Relaxed structures: P-3m1 SrMg2Sb2(0001) on R-3m Bi2Se3(0001)

7 cells of SrMg2Sb2(0001) on 9 of Bi2Se3(0001), with [41-50] along [1-210]; the film is strained by −0.2% and −0.2% in the plane and +0.2% along its normal. The learned potential PET-MAD placed the film on the substrate, for up to three pairs of terminations. DFT then relaxed up to 6 Å on each side of the interface, with the rest of the substrate held and the rest of the film rigid, and the same atoms of each slab alone.

The interface (54 Bi, 42 Mg, 42 Sb, 81 Se and 21 Sr atoms), relaxed in r2SCAN+rVV10:
240
Lattice="12.4427 0 0 -6.2213 10.7757 0 0 0 64" pbc="T T F"
Se 0.008 0.007 6.9
Se 4.156 0.007 6.9
Se 8.303 0.007 6.9
Se -2.066 3.599 6.9
Se 2.082 3.599 6.9
Se 6.23 3.599 6.9
Se -4.139 7.191 6.9
Se 0.008 7.191 6.9
Se 4.156 7.191 6.9
Bi 2.08 1.204 8.439
Bi 6.228 1.204 8.439
Bi 10.375 1.204 8.439
Bi 0.006 4.795 8.439
Bi 4.154 4.795 8.439
Bi 8.301 4.795 8.439
Bi -2.068 8.387 8.439
Bi 2.08 8.387 8.439
Bi 6.228 8.387 8.439
Se 0.005 2.398 10.376
Se 4.153 2.398 10.376
Se 8.3 2.398 10.376
Se -2.069 5.99 10.376
Se 2.079 5.99 10.376
Se 6.226 5.99 10.376
Se -4.143 9.582 10.376
Se 0.005 9.582 10.376
Se 4.153 9.582 10.376
Bi 0 0 12.295
Bi 4.148 0 12.295
Bi 8.295 0 12.295
Bi -2.074 3.592 12.295
Bi 2.074 3.592 12.295
Bi 6.221 3.592 12.295
Bi -4.148 7.184 12.295
Bi 0 7.184 12.295
Bi 4.148 7.184 12.295
Se 2.074 1.197 13.853
Se 6.221 1.197 13.853
Se 10.369 1.197 13.853
Se 0 4.789 13.853
Se 4.148 4.789 13.853
Se 8.295 4.789 13.853
Se -2.074 8.381 13.853
Se 2.074 8.381 13.853
Se 6.221 8.381 13.853
Se 0 2.395 16.6
Se 4.148 2.395 16.6
Se 8.295 2.395 16.6
Se -2.074 5.986 16.6
Se 2.074 5.986 16.6
Se 6.221 5.986 16.6
Se -4.148 9.578 16.6
Se 0 9.578 16.6
Se 4.148 9.578 16.6
Bi 0 0 18.159
Bi 4.148 0 18.159
Bi 8.295 0 18.159
Bi -2.074 3.592 18.159
Bi 2.074 3.592 18.159
Bi 6.221 3.592 18.159
Bi -4.148 7.184 18.159
Bi 0 7.184 18.159
Bi 4.148 7.184 18.159
Se 2.074 1.197 20.094
Se 6.221 1.197 20.094
Se 10.369 1.197 20.094
Se 0 4.789 20.094
Se 4.148 4.789 20.094
Se 8.295 4.789 20.094
Se -2.074 8.381 20.094
Se 2.074 8.381 20.094
Se 6.221 8.381 20.094
Bi 0 2.395 22.03
Bi 4.148 2.395 22.03
Bi 8.295 2.395 22.03
Bi -2.074 5.986 22.03
Bi 2.074 5.986 22.03
Bi 6.221 5.986 22.03
Bi -4.148 9.578 22.03
Bi 0 9.578 22.03
Bi 4.148 9.578 22.03
Se 0 0 23.588
Se 4.148 0 23.588
Se 8.295 0 23.588
Se -2.074 3.592 23.588
Se 2.074 3.592 23.588
Se 6.221 3.592 23.588
Se -4.148 7.184 23.588
Se 0 7.184 23.588
Se 4.148 7.184 23.588
Se 2.074 1.197 26.335
Se 6.221 1.197 26.335
Se 10.369 1.197 26.335
Se 0 4.789 26.335
Se 4.148 4.789 26.335
Se 8.295 4.789 26.335
Se -2.074 8.381 26.335
Se 2.074 8.381 26.335
Se 6.221 8.381 26.335
Bi 0 2.395 27.894
Bi 4.148 2.395 27.894
Bi 8.295 2.395 27.894
Bi -2.074 5.986 27.894
Bi 2.074 5.986 27.894
Bi 6.221 5.986 27.894
Bi -4.148 9.578 27.894
Bi 0 9.578 27.894
Bi 4.148 9.578 27.894
Se 8.275 0.035 29.836
Se 6.15 3.588 29.847
Se -4.112 7.129 29.846
Se 0.035 7.179 29.834
Se 4.177 7.243 29.844
Se -2.1 10.747 29.836
Se 0.025 0.024 29.859
Se 2.037 3.606 29.857
Se 10.373 3.553 29.859
Bi 2.116 1.218 31.747
Bi 10.353 1.155 31.75
Bi 4.167 4.796 31.693
Bi 8.266 4.814 31.694
Bi 6.207 8.357 31.694
Bi 6.246 1.183 31.783
Bi -0.047 4.825 31.753
Bi -2.081 8.413 31.788
Bi 2.04 8.361 31.785
Se -0.004 2.397 33.273
Se 6.218 5.986 33.294
Se 4.212 9.501 33.35
Se 8.28 2.302 33.374
Se 4.176 2.491 33.354
Se -2.179 5.967 33.357
Se 1.99 6.043 33.378
Se -4.065 9.618 33.368
Se 0 9.576 33.369
Mg 7.949 0.921 35.893
Mg 4.38 3.885 35.949
Mg 8.891 5.52 35.949
Mg 0.875 7.002 35.89
Mg 5.223 8.613 35.944
Mg -2.773 10.089 35.896
Mg -0.056 2.412 35.977
Sb 5.284 1.338 36.722
Sb 6.165 6.007 36.708
Sb -1.791 7.574 36.72
Sb 2.569 9.105 36.722
Sb 9.733 2.956 36.758
Sb 1.74 4.444 36.757
Sb -5.417 10.62 36.761
Sr 10.593 0.367 38.761
Sr 2.614 1.882 38.761
Sr 7.05 3.432 38.753
Sr -0.928 4.993 38.762
Sr 3.494 6.529 38.753
Sr -4.489 8.06 38.753
Sr -0.054 9.597 38.771
Sb 7.944 0.875 40.793
Sb -0.055 2.415 40.793
Sb 4.389 3.954 40.793
Sb 8.833 5.494 40.793
Sb 0.834 7.033 40.793
Sb 5.278 8.572 40.793
Sb -2.721 10.112 40.793
Mg 5.278 1.389 41.692
Mg 9.722 2.928 41.692
Mg 1.723 4.467 41.692
Mg 6.167 6.007 41.692
Mg -1.832 7.546 41.692
Mg 2.612 9.085 41.692
Mg -5.387 10.625 41.692
Mg 7.944 0.875 43.699
Mg -0.055 2.415 43.699
Mg 4.389 3.954 43.699
Mg 8.833 5.494 43.699
Mg 0.834 7.033 43.699
Mg 5.278 8.572 43.699
Mg -2.721 10.112 43.699
Sb 5.278 1.389 44.598
Sb 9.722 2.928 44.598
Sb 1.723 4.467 44.598
Sb 6.167 6.007 44.598
Sb -1.832 7.546 44.598
Sb 2.612 9.085 44.598
Sb -5.387 10.625 44.598
Sr 10.611 0.362 46.615
Sr 2.612 1.902 46.615
Sr 7.056 3.441 46.615
Sr -0.943 4.98 46.615
Sr 3.501 6.52 46.615
Sr -4.498 8.059 46.615
Sr -0.055 9.598 46.615
Sb 7.944 0.875 48.633
Sb -0.055 2.415 48.633
Sb 4.389 3.954 48.633
Sb 8.833 5.494 48.633
Sb 0.834 7.033 48.633
Sb 5.278 8.572 48.633
Sb -2.721 10.112 48.633
Mg 5.278 1.389 49.531
Mg 9.722 2.928 49.531
Mg 1.723 4.467 49.531
Mg 6.167 6.007 49.531
Mg -1.832 7.546 49.531
Mg 2.612 9.085 49.531
Mg -5.387 10.625 49.531
Mg 7.944 0.875 51.539
Mg -0.055 2.415 51.539
Mg 4.389 3.954 51.539
Mg 8.833 5.494 51.539
Mg 0.834 7.033 51.539
Mg 5.278 8.572 51.539
Mg -2.721 10.112 51.539
Sb 5.278 1.389 52.437
Sb 9.722 2.928 52.437
Sb 1.723 4.467 52.437
Sb 6.167 6.007 52.437
Sb -1.832 7.546 52.437
Sb 2.612 9.085 52.437
Sb -5.387 10.625 52.437
Sr 10.61 0.365 54.434
Sr 2.611 1.905 54.434
Sr 7.055 3.444 54.434
Sr -0.944 4.984 54.434
Sr 3.499 6.523 54.434
Sr -4.5 8.062 54.434
Sr -0.056 9.602 54.434
Sb 7.942 0.874 56.541
Sb -0.057 2.414 56.541
Sb 4.386 3.953 56.541
Sb 8.83 5.492 56.541
Sb 0.831 7.032 56.541
Sb 5.275 8.571 56.541
Sb -2.724 10.111 56.541
Mg 5.273 1.386 57.105
Mg 9.717 2.926 57.105
Mg 1.718 4.465 57.105
Mg 6.162 6.004 57.105
Mg -1.837 7.544 57.105
Mg 2.607 9.083 57.105
Mg -5.392 10.623 57.105

The strained slab of P-3m1 SrMg2Sb2(0001) alone (42 Mg, 42 Sb and 21 Sr atoms), relaxed in r2SCAN+rVV10:
105
Lattice="12.4427 0 0 -6.2213 10.7757 0 0 0 34.56" pbc="T T F"
Mg 7.935 0.878 6.791
Mg -0.064 2.421 6.791
Mg 4.378 3.958 6.791
Mg 8.822 5.499 6.791
Mg 0.824 7.039 6.793
Mg 5.266 8.576 6.791
Mg -2.732 10.116 6.791
Sb 5.269 1.392 7.356
Sb 9.712 2.932 7.356
Sb 1.714 4.472 7.358
Sb 6.156 6.009 7.357
Sb -1.841 7.551 7.359
Sb 2.603 9.089 7.359
Sb -5.397 10.629 7.357
Sr 10.604 0.363 9.461
Sr 2.605 1.903 9.461
Sr 7.049 3.442 9.464
Sr -0.951 4.982 9.462
Sr 3.494 6.521 9.464
Sr -4.505 8.06 9.459
Sr -0.061 9.6 9.463
Sb 7.937 0.876 11.458
Sb -0.061 2.415 11.458
Sb 4.382 3.955 11.458
Sb 8.826 5.494 11.458
Sb 0.827 7.033 11.458
Sb 5.271 8.573 11.458
Sb -2.728 10.112 11.458
Mg 5.271 1.389 12.356
Mg 9.715 2.928 12.356
Mg 1.716 4.468 12.356
Mg 6.16 6.007 12.356
Mg -1.839 7.546 12.356
Mg 2.605 9.086 12.356
Mg -5.394 10.625 12.356
Mg 7.937 0.876 14.364
Mg -0.061 2.415 14.364
Mg 4.382 3.955 14.364
Mg 8.826 5.494 14.364
Mg 0.827 7.033 14.364
Mg 5.271 8.573 14.364
Mg -2.728 10.112 14.364
Sb 5.271 1.389 15.262
Sb 9.715 2.928 15.262
Sb 1.716 4.468 15.262
Sb 6.16 6.007 15.262
Sb -1.839 7.546 15.262
Sb 2.605 9.086 15.262
Sb -5.394 10.625 15.262
Sr 10.604 0.363 17.28
Sr 2.605 1.902 17.28
Sr 7.049 3.442 17.28
Sr -0.95 4.981 17.28
Sr 3.494 6.52 17.28
Sr -4.505 8.06 17.28
Sr -0.061 9.599 17.28
Sb 7.937 0.876 19.297
Sb -0.061 2.415 19.297
Sb 4.382 3.955 19.297
Sb 8.826 5.494 19.297
Sb 0.827 7.033 19.297
Sb 5.271 8.573 19.297
Sb -2.728 10.112 19.297
Mg 5.271 1.389 20.196
Mg 9.715 2.928 20.196
Mg 1.716 4.468 20.196
Mg 6.16 6.007 20.196
Mg -1.839 7.546 20.196
Mg 2.605 9.086 20.196
Mg -5.394 10.625 20.196
Mg 7.937 0.876 22.203
Mg -0.061 2.415 22.203
Mg 4.382 3.955 22.203
Mg 8.826 5.494 22.203
Mg 0.827 7.033 22.203
Mg 5.271 8.573 22.203
Mg -2.728 10.112 22.203
Sb 5.271 1.389 23.102
Sb 9.715 2.928 23.102
Sb 1.716 4.468 23.102
Sb 6.16 6.007 23.102
Sb -1.839 7.546 23.102
Sb 2.605 9.086 23.102
Sb -5.394 10.625 23.102
Sr 10.602 0.366 25.098
Sr 2.604 1.905 25.098
Sr 7.048 3.445 25.098
Sr -0.951 4.984 25.098
Sr 3.492 6.523 25.098
Sr -4.506 8.063 25.098
Sr -0.063 9.602 25.098
Sb 7.935 0.875 27.206
Sb -0.064 2.414 27.206
Sb 4.38 3.954 27.206
Sb 8.823 5.493 27.206
Sb 0.824 7.032 27.206
Sb 5.268 8.572 27.206
Sb -2.731 10.111 27.206
Mg 5.266 1.387 27.769
Mg 9.71 2.926 27.769
Mg 1.711 4.465 27.769
Mg 6.155 6.005 27.769
Mg -1.844 7.544 27.769
Mg 2.6 9.084 27.769
Mg -5.399 10.623 27.769
